Relaxed structures: I4/mmm NbPd3(001) on I4/mcm SrS2(001)

5 cells of NbPd3(001) on 2 of SrS2(001), with [2-10] along [1-10]; the film is strained by −0.9% and −0.9% in the plane and +1.1% along its normal. The learned potential PET-MAD placed the film on the substrate, for up to three pairs of terminations. DFT then relaxed up to 6 Å on each side of the interface, with the rest of the substrate held and the rest of the film rigid, and the same atoms of each slab alone.

The interface (15 Nb, 45 Pd, 40 S and 20 Sr atoms), relaxed in r2SCAN+rVV10:
120
Lattice="6.1029 6.1029 0 -6.1029 6.1029 0 0 0 43.2" pbc="T T F"
S -2.317 5.364 6.537
S 3.786 5.364 6.537
S -3.787 6.848 6.538
S 2.316 6.848 6.538
Sr -3.047 3.053 8.162
Sr 0.003 6.098 8.153
Sr -3.047 9.156 8.162
Sr 0.003 12.201 8.153
S 0.743 2.308 10.008
S -0.744 3.8 10.015
S 0.743 8.41 10.008
S -0.744 9.903 10.015
S -3.799 5.358 10.114
S 2.304 5.358 10.114
S -2.304 6.846 10.113
S 3.799 6.846 10.113
Sr 0 0 11.982
Sr -3.051 3.051 11.982
Sr 3.051 3.051 11.982
Sr 0 6.103 11.982
S -0.743 2.308 13.891
S 0.743 3.795 13.891
S -2.308 5.359 13.891
S 3.795 5.359 13.891
S -3.795 6.846 13.891
S 2.308 6.846 13.891
S -0.743 8.411 13.891
S 0.743 9.898 13.891
Sr 0 0 15.8
Sr -3.051 3.051 15.8
Sr 3.051 3.051 15.8
Sr 0 6.103 15.8
S 0.743 2.308 17.708
S -0.743 3.795 17.708
S -3.795 5.359 17.708
S 2.308 5.359 17.708
S -2.308 6.846 17.708
S 3.795 6.846 17.708
S 0.743 8.411 17.708
S -0.743 9.898 17.708
Sr 0 0 19.617
Sr -3.051 3.051 19.617
Sr 3.051 3.051 19.617
Sr 0 6.103 19.617
S -0.757 2.284 21.52
S 3.789 5.341 21.502
S -3.806 6.837 21.549
S 2.315 6.855 21.489
S -0.761 8.412 21.511
S 0.759 9.882 21.479
S 0.722 3.796 21.564
S -2.293 5.356 21.559
Sr 0.011 12.087 23.436
Sr -3.014 3.039 23.516
Sr 2.992 3.093 23.452
Sr 0.078 6.173 23.49
S 3.187 6.447 24.91
S 0.323 8.845 24.891
S -2.545 6.655 24.964
S -0.138 2.392 25.092
Pd 3.006 4.615 26.354
Pd -4.075 7.983 26.374
Pd 0.356 10.674 26.369
Pd -2.071 3.135 26.551
Pd -0.701 6.12 26.555
Nb -1.486 8.658 26.639
Nb 5.016 6.667 26.661
Nb 1.729 7.62 26.653
Nb -3.333 5.309 26.812
Nb 0.514 3.953 26.887
Pd -1.346 10.721 28.642
Pd -0.173 2.195 28.703
Pd 2.329 3.382 28.735
Pd -5.046 5.917 28.684
Pd 1.127 5.861 28.691
Pd -2.548 7.065 28.685
Pd 3.506 7.066 28.735
Pd 2.239 9.489 28.681
Pd -1.387 4.626 28.778
Pd -0.116 8.27 28.751
Nb -1.982 2.805 30.738
Pd 0.482 4.016 30.703
Pd -3.227 5.245 30.703
Nb 2.914 5.227 30.712
Nb -0.756 6.447 30.742
Pd 5.345 6.455 30.712
Nb -4.412 7.684 30.734
Pd 1.691 7.677 30.739
Pd -1.957 8.896 30.716
Nb 0.466 10.135 30.703
Pd -0.142 2.187 32.717
Pd 2.299 3.408 32.717
Pd -1.363 4.628 32.717
Pd -5.024 5.849 32.717
Pd 1.078 5.848 32.717
Pd -2.583 7.069 32.717
Pd 3.519 7.07 32.717
Pd -0.142 8.29 32.717
Pd 2.299 9.51 32.717
Pd -1.363 10.731 32.717
Pd -1.976 2.8 34.742
Pd 2.906 5.241 34.742
Pd -0.755 6.462 34.742
Pd -4.417 7.683 34.742
Pd 0.465 10.124 34.742
Nb 0.468 4.019 34.755
Nb -3.194 5.24 34.755
Nb 5.35 6.461 34.755
Nb 1.688 7.681 34.755
Nb -1.973 8.902 34.755
Pd -0.143 2.189 36.629
Pd 2.299 3.41 36.63
Pd -1.363 4.631 36.63
Pd -5.025 5.851 36.63
Pd 1.078 5.851 36.629
Pd -2.584 7.072 36.629
Pd 3.519 7.072 36.63
Pd -0.143 8.292 36.63
Pd 2.299 9.513 36.629
Pd -1.363 10.733 36.629

The strained slab of I4/mmm NbPd3(001) alone (15 Nb and 45 Pd atoms), relaxed in r2SCAN+rVV10:
60
Lattice="6.1029 6.1029 0 -6.1029 6.1029 0 0 0 23.04" pbc="T T F"
Pd -1.986 2.785 6.537
Pd 2.896 5.226 6.537
Pd -0.766 6.446 6.537
Pd -4.427 7.667 6.537
Pd 0.455 10.108 6.537
Nb 0.457 4.005 6.594
Nb -3.205 5.226 6.594
Nb 5.339 6.446 6.594
Nb 1.677 7.667 6.594
Nb -1.984 8.887 6.594
Pd -0.154 2.174 8.553
Pd 2.287 3.395 8.554
Pd -1.375 4.616 8.554
Pd -5.036 5.836 8.554
Pd 1.066 5.836 8.553
Pd -2.595 7.057 8.553
Pd 3.508 7.057 8.554
Pd -0.154 8.277 8.554
Pd 2.287 9.498 8.553
Pd -1.375 10.718 8.553
Nb -1.985 2.784 10.597
Pd 0.456 4.005 10.585
Pd -3.206 5.226 10.585
Nb 2.897 5.225 10.597
Nb -0.765 6.446 10.597
Pd 5.338 6.446 10.585
Nb -4.426 7.666 10.597
Pd 1.677 7.667 10.585
Pd -1.985 8.887 10.585
Nb 0.456 10.108 10.597
Pd -0.154 2.173 12.582
Pd 2.287 3.394 12.582
Pd -1.375 4.615 12.582
Pd -5.036 5.835 12.582
Pd 1.067 5.835 12.582
Pd -2.595 7.055 12.582
Pd 3.508 7.056 12.582
Pd -0.154 8.276 12.582
Pd 2.287 9.496 12.582
Pd -1.375 10.717 12.582
Pd -1.988 2.787 14.606
Nb 0.456 4.006 14.619
Nb -3.206 5.226 14.619
Pd 2.895 5.228 14.606
Pd -0.767 6.448 14.606
Nb 5.338 6.447 14.619
Pd -4.429 7.669 14.606
Nb 1.677 7.667 14.619
Nb -1.985 8.888 14.619
Pd 0.453 10.11 14.606
Pd -0.154 2.176 16.493
Pd 2.287 3.396 16.494
Pd -1.375 4.617 16.494
Pd -5.037 5.838 16.494
Pd 1.066 5.837 16.493
Pd -2.595 7.058 16.493
Pd 3.507 7.058 16.494
Pd -0.154 8.279 16.494
Pd 2.287 9.499 16.493
Pd -1.375 10.72 16.493

The interface (15 Nb, 45 Pd, 40 S and 20 Sr atoms), relaxed in r2SCAN+rVV10:
120
Lattice="6.1029 6.1029 0 -6.1029 6.1029 0 0 0 43.2" pbc="T T F"
S -2.317 5.364 6.508
S 3.786 5.364 6.508
S -3.787 6.848 6.508
S 2.316 6.848 6.508
Sr -3.047 3.053 8.132
Sr 0.003 6.098 8.123
Sr -3.047 9.156 8.132
Sr 0.003 12.201 8.123
S 0.743 2.308 9.978
S -0.744 3.8 9.985
S 0.743 8.41 9.978
S -0.744 9.903 9.985
S -3.799 5.358 10.084
S 2.304 5.358 10.084
S -2.304 6.846 10.083
S 3.799 6.846 10.083
Sr 0 0 11.952
Sr -3.051 3.051 11.952
Sr 3.051 3.051 11.952
Sr 0 6.103 11.952
S -0.743 2.308 13.861
S 0.743 3.795 13.861
S -2.308 5.359 13.861
S 3.795 5.359 13.861
S -3.795 6.846 13.861
S 2.308 6.846 13.861
S -0.743 8.411 13.861
S 0.743 9.898 13.861
Sr 0 0 15.77
Sr -3.051 3.051 15.77
Sr 3.051 3.051 15.77
Sr 0 6.103 15.77
S 0.743 2.308 17.679
S -0.743 3.795 17.679
S -3.795 5.359 17.679
S 2.308 5.359 17.679
S -2.308 6.846 17.679
S 3.795 6.846 17.679
S 0.743 8.411 17.679
S -0.743 9.898 17.679
Sr 0 0 19.587
Sr -3.051 3.051 19.587
Sr 3.051 3.051 19.587
Sr 0 6.103 19.587
S 3.835 5.419 21.347
S 2.266 6.824 21.372
S -0.705 8.39 21.387
S 0.729 9.94 21.375
S -0.727 2.29 21.539
S 0.73 3.833 21.633
S -3.802 6.861 21.571
S -2.285 5.374 21.68
Sr 2.864 8.988 23.384
Sr -2.798 9.344 23.358
Sr -0.001 0.02 23.538
Sr 0.076 6.212 23.632
S 3.069 5.962 24.576
S 0.128 9.227 24.612
S -0.929 2.659 25.187
S -3.377 7.147 25.17
Pd 4.485 6.769 26.617
Pd 0.852 1.852 26.668
Pd -2.796 3.108 26.73
Pd -0.346 4.335 26.709
Pd -4.05 5.503 26.722
Pd 2.038 5.574 26.665
Pd -1.592 6.729 26.714
Pd 0.809 7.978 26.667
Pd -2.837 9.182 26.728
Pd -0.405 10.39 26.689
Pd -0.947 2.437 28.629
Nb 1.479 3.731 28.648
Pd 3.914 4.929 28.576
Nb -5.876 6.104 28.643
Pd 0.249 6.147 28.587
Pd -3.449 7.366 28.647
Nb 2.667 7.352 28.611
Nb -0.944 8.589 28.628
Pd 1.492 9.813 28.616
Nb -2.177 4.92 28.675
Pd 0.862 1.868 30.681
Pd -2.789 3.082 30.66
Pd -0.353 4.311 30.66
Pd -4.021 5.528 30.67
Pd 2.081 5.532 30.659
Pd 4.522 6.74 30.668
Pd -1.579 6.756 30.657
Pd 0.867 7.971 30.662
Pd -2.8 9.199 30.657
Pd -0.356 10.41 30.66
Nb -0.971 2.478 32.643
Nb 3.911 4.919 32.643
Nb 0.249 6.14 32.643
Nb -3.412 7.36 32.643
Nb 1.47 9.801 32.643
Pd 1.473 3.7 32.688
Pd -2.189 4.92 32.688
Pd -5.85 6.141 32.688
Pd 2.694 7.362 32.688
Pd -0.968 8.582 32.688
Pd 0.864 1.868 34.706
Pd -2.797 3.089 34.706
Pd -0.358 4.309 34.706
Pd -4.019 5.529 34.706
Pd 2.085 5.53 34.706
Pd -1.577 6.75 34.706
Pd 4.525 6.75 34.706
Pd 0.863 7.97 34.706
Pd -2.799 9.191 34.706
Pd -0.356 10.412 34.706
Pd -0.97 2.482 36.697
Nb 1.474 3.704 36.657
Nb -2.188 4.924 36.657
Pd 3.913 4.923 36.697
Nb -5.85 6.145 36.657
Pd 0.251 6.144 36.697
Pd -3.411 7.364 36.697
Nb 2.694 7.365 36.657
Nb -0.967 8.586 36.657
Pd 1.471 9.806 36.697

The strained slab of I4/mmm NbPd3(001) alone (15 Nb and 45 Pd atoms), relaxed in r2SCAN+rVV10:
60
Lattice="6.1029 6.1029 0 -6.1029 6.1029 0 0 0 23.04" pbc="T T F"
Pd 0.853 1.92 6.551
Pd -2.808 3.14 6.551
Pd -0.367 4.361 6.551
Pd -4.029 5.582 6.551
Pd 2.074 5.582 6.551
Pd -1.588 6.802 6.551
Pd 4.515 6.802 6.551
Pd 0.853 8.023 6.551
Pd -2.808 9.243 6.551
Pd -0.367 10.464 6.551
Pd -0.978 2.531 8.418
Nb 1.463 3.75 8.434
Nb -2.198 4.971 8.434
Pd 3.905 4.972 8.418
Nb -5.86 6.191 8.434
Pd 0.243 6.192 8.418
Pd -3.419 7.413 8.418
Nb 2.684 7.412 8.434
Nb -0.978 8.633 8.434
Pd 1.463 9.854 8.418
Pd 0.853 1.92 10.472
Pd -2.809 3.14 10.472
Pd -0.368 4.361 10.472
Pd -4.029 5.581 10.472
Pd 2.073 5.581 10.472
Pd -1.588 6.802 10.472
Pd 4.515 6.802 10.472
Pd 0.853 8.022 10.472
Pd -2.809 9.243 10.472
Pd -0.368 10.464 10.472
Nb -0.98 2.529 12.44
Nb 3.903 4.97 12.44
Nb 0.241 6.191 12.44
Nb -3.421 7.411 12.44
Nb 1.462 9.852 12.44
Pd 1.465 3.751 12.485
Pd -2.197 4.971 12.485
Pd -5.859 6.192 12.485
Pd 2.685 7.412 12.485
Pd -0.976 8.633 12.485
Pd 0.856 1.919 14.503
Pd -2.806 3.139 14.503
Pd -0.366 4.36 14.503
Pd -4.028 5.58 14.503
Pd 2.076 5.581 14.503
Pd -1.585 6.801 14.503
Pd 4.516 6.801 14.503
Pd 0.855 8.021 14.503
Pd -2.807 9.242 14.503
Pd -0.365 10.463 14.503
Pd -0.978 2.533 16.494
Nb 1.465 3.755 16.453
Nb -2.196 4.975 16.453
Pd 3.904 4.974 16.494
Nb -5.858 6.196 16.453
Pd 0.243 6.195 16.494
Pd -3.419 7.415 16.494
Nb 2.686 7.416 16.453
Nb -0.976 8.637 16.453
Pd 1.463 9.857 16.494
